Relaxed surfaces of Ni2VGa (Fm-3m)

Miller indices refer to the conventional cell with roughly a = 5.8 Å. A slab's termination, or an adsorbate's site, needn't be the most stable one. Unless it was free, the lattice is the bulk crystal's, which may come from another functional.

A (110) slab (7 Ga, 14 Ni and 7 V atoms), relaxed in r2SCAN:
28
Lattice="4.0596 0 0 0 5.7411 0 0 0 26.7388" pbc="T T F"
Ga 0 2.871 7.193
V 0 0 7.306
Ni 2.03 1.392 7.421
Ni 2.03 4.349 7.421
Ni 0 1.413 9.233
Ni 0 4.328 9.233
V 2.03 2.871 9.289
Ga 2.03 0 9.388
V 0 0 11.343
Ga 0 2.871 11.298
Ni 2.03 1.445 11.375
Ni 2.03 4.296 11.375
Ga 2.03 0 13.369
Ni 0 1.453 13.369
V 2.03 2.871 13.369
Ni 0 4.288 13.369
V 0 0 15.396
Ni 2.03 1.445 15.364
Ga 0 2.871 15.441
Ni 2.03 4.296 15.364
Ga 2.03 0 17.35
V 2.03 2.871 17.449
Ni 0 1.413 17.505
Ni 0 4.328 17.505
Ni 2.03 1.392 19.318
Ni 2.03 4.349 19.318
V 0 0 19.433
Ga 0 2.871 19.545

A (111) slab (10 Ga, 20 Ni and 10 V atoms), relaxed in r2SCAN:
40
Lattice="4.0596 0 0 0 7.0314 0 0 0 31.1332" pbc="T T F"
Ga 0 2.342 7.495
Ni 2.03 1.22 8.313
Ni 0 4.668 8.27
V 2.03 3.517 8.836
V 0 7.027 8.924
Ni 2.03 5.862 9.402
Ni 0 2.256 9.958
Ga 0 4.702 10.604
Ga 2.03 1.083 10.665
Ni 2.03 3.487 11.341
Ni 0 7.016 11.471
V 2.03 5.828 12.193
V 0 2.351 12.291
Ni 2.03 1.156 13.109
Ni 0 4.718 13.091
Ga 0 0.006 13.923
Ga 2.03 3.518 13.894
Ni 2.03 5.854 14.703
Ni 0 2.357 14.752
V 2.03 1.172 15.567
V 0 4.688 15.567
Ni 2.03 3.521 16.431
Ni 0 7.018 16.381
Ga 0 2.338 17.21
Ga 2.03 5.857 17.239
Ni 2.03 1.188 18.024
Ni 0 4.657 18.042
V 0 7.024 18.842
V 2.03 3.547 18.94
Ni 0 2.359 19.662
Ni 2.03 5.888 19.792
Ga 2.03 1.261 20.469
Ga 0 4.673 20.529
Ni 0 0.088 21.175
Ni 2.03 3.513 21.731
V 0 2.348 22.209
V 2.03 5.859 22.298
Ni 2.03 1.124 22.821
Ni 0 4.707 22.863
Ga 0 0.002 23.638

A (331) slab (16 Ga, 32 Ni and 16 V atoms), relaxed in r2SCAN:
64
Lattice="8.1192 0 0 2.0298 8.8477 0 0 0 25.0968" pbc="T T F"
Ga 4.042 2.663 7.502
Ni 2.038 1.269 7.834
Ni 6.035 1.27 7.848
V 4.036 0.03 8.032
V 8.101 0.018 8.064
Ga 1.991 6.037 8.414
Ni 4.031 7.5 8.397
Ni 8.111 7.496 8.425
Ga 6.084 6.073 8.574
Ni 4.032 4.766 8.896
Ni 8.098 4.702 9.013
Ni 8.098 2.09 9.146
V 2.061 3.274 9.165
V 6.025 3.293 9.182
Ni 4.042 1.712 9.824
Ga 1.941 0.476 10.021
Ga 6.167 0.505 10.039
Ni 2.02 7.803 10.192
Ni 6.096 7.973 10.251
V 4.076 6.523 10.536
V 8.097 6.516 10.556
Ni 2.026 5.163 10.774
Ni 6.105 5.077 10.981
Ga 8.128 3.644 11.167
Ga 4.043 3.764 11.191
Ni 2.072 2.344 11.579
Ni 6.03 2.393 11.608
V 8.122 0.931 11.832
V 4.054 0.889 11.999
Ni 4.034 8.336 12.269
Ni 8.14 8.431 12.311
Ga 2.006 6.967 12.534
Ga 6.114 7.003 12.563
Ni 8.098 5.539 12.785
Ni 4.085 5.634 12.827
V 2.035 4.233 13.097
V 6.087 4.191 13.264
Ni 8.179 2.73 13.489
Ni 4.017 2.779 13.518
Ga 2.047 1.358 13.906
Ga 6.08 1.478 13.93
Ni 8.104 0.045 14.116
Ni 6.093 8.807 14.323
V 8.141 7.454 14.541
V 4.043 7.447 14.561
Ni 2.023 5.997 14.846
Ni 6.099 6.167 14.905
Ga 4.149 4.646 15.076
Ga 8.042 4.618 15.057
Ni 2.047 3.41 15.273
V 4.029 1.848 15.931
V 8.183 1.829 15.915
Ni 6.111 3.032 15.951
Ni 6.11 0.42 16.084
Ni 2.058 0.357 16.201
Ga 2.035 7.897 16.523
Ni 4.088 6.47 16.7
Ni 8.127 6.474 16.672
Ga 6.128 7.933 16.683
V 6.107 5.105 17.033
V 2.054 5.092 17.065
Ni 8.174 3.852 17.249
Ni 4.051 3.853 17.263
Ga 2.047 2.459 17.594

A (211) slab (9 Ga, 18 Ni and 9 V atoms), relaxed in r2SCAN:
36
Lattice="4.0596 0 0 0 9.9439 0 0 0 23.9352" pbc="T T F"
Ga 0 1.682 7.383
Ni 0 4.104 7.527
Ni 0 9.179 7.513
V 0 6.548 7.552
Ni 2.03 5.557 8.196
Ga 2.03 8.147 8.296
V 2.03 3.172 8.387
Ni 2.03 0.729 8.46
V 0 9.922 9.612
Ga 0 4.954 9.697
Ni 0 7.475 9.701
Ni 0 2.451 9.779
Ni 2.03 4.048 10.737
V 2.03 6.585 10.71
Ni 2.03 9.051 10.737
Ga 2.03 1.585 10.834
Ni 0 0.798 11.963
V 0 3.315 11.968
Ni 0 5.832 11.972
Ga 0 8.287 11.968
Ga 2.03 5.044 13.101
V 2.03 0.044 13.225
Ni 2.03 2.581 13.198
Ni 2.03 7.522 13.198
Ga 0 1.675 14.238
Ni 0 4.178 14.156
Ni 0 9.098 14.234
V 0 6.651 14.323
V 2.03 3.457 15.548
Ni 2.03 5.901 15.475
Ga 2.03 8.427 15.639
Ni 2.03 1.073 15.74
V 0 0.081 16.383
Ni 0 2.525 16.408
Ni 0 7.395 16.422
Ga 0 4.947 16.552
